Computed properties of Cu2In4SbPTe4 (C222)

Cu2In4SbPTe4 was derived from CuIn2SbTe2 (I-4m2; itself a constructed crystal) by replacing 50% of the Sb by Bi in an ordered pattern, then replacing Bi by P.

The DFT code relaxed the cell in r2SCAN, with the DFT code's soft PAW datasets, plane waves to 500 eV, Gaussian smearing of 0.02 eV. A copy was also relaxed with the hybrid HSE06 and PBEsol.

Computing times, on virtual CPUs of a shared AMD EPYC server
Method | k-points | One run
r2SCAN | 4×4×4 | 2.7 min on 1 CPU
PBEsol | 4×4×4 | 77 s on 1 CPU
r2SCAN+SOC | 4×4×4 | 95 s on 4 CPUs
r2SCAN0 | 3×3×3 | 96 s on 4 CPUs
HSE06 | 3×3×3 | 1.8 min on 2 CPUs
One run is the wall time to compute the 12-atom cell from scratch, at fixed geometry with those k-points, plus any analysis of its bands, orbitals and charges, which differs between methods. Semilocal runs correct the energies, forces and stresses of r2SCAN0 and HSE06 for a coarse k-mesh, and a single run's time leaves them out.

Spin-orbit coupling is left out of the properties listed below, though the crystal holds Sb and Te. The formation energy's elemental references include orthorhombic P. The HSE06 k-mesh is coarse, which can put its gap about 0.1 eV off.

The crystal is orthorhombic (C222). Its primitive cell in POSCAR format:
Cu2In4SbPTe4
1.0
-4.4146 4.4146 0
-4.4172 -4.4172 0
2.2086 2.2086 9.3208
Cu In P Sb Te
2 4 1 1 4
Direct
0.0042 0 0
0.4958 0.5 0
0.9848 0.3183 0.6654
0.5152 0.8471 0.6654
0.5152 0.1529 0.3346
0.9848 0.6817 0.3346
0.75 0 0.5
0.25 0.5 0.5
0.75 0.3219 0.1437
0.25 0.8234 0.1469
0.75 0.6781 0.8563
0.25 0.1766 0.8531

Band gap (eV): r2SCAN gives 0.22, HSE06 gives 0.72, PBEsol gives 0.00
Formation energy (eV/atom): r2SCAN gives −0.334, HSE06 gives −0.368, PBEsol gives −0.182
Volume per atom (Å³): r2SCAN gives 30.29, HSE06 gives 30.42, PBEsol gives 29.65
Bulk modulus (GPa): PBEsol gives 51

The r2SCAN gap is so narrow that the bands may be crossed or inverted. r2SCAN0 typically makes a semiconductor's gap 0.7 eV too wide. The hybrid r2SCAN0 in a DFT program disagrees on the band gap, giving 1.61 eV.

At 0 K, r2SCAN finds no imaginary vibration at the zone centre.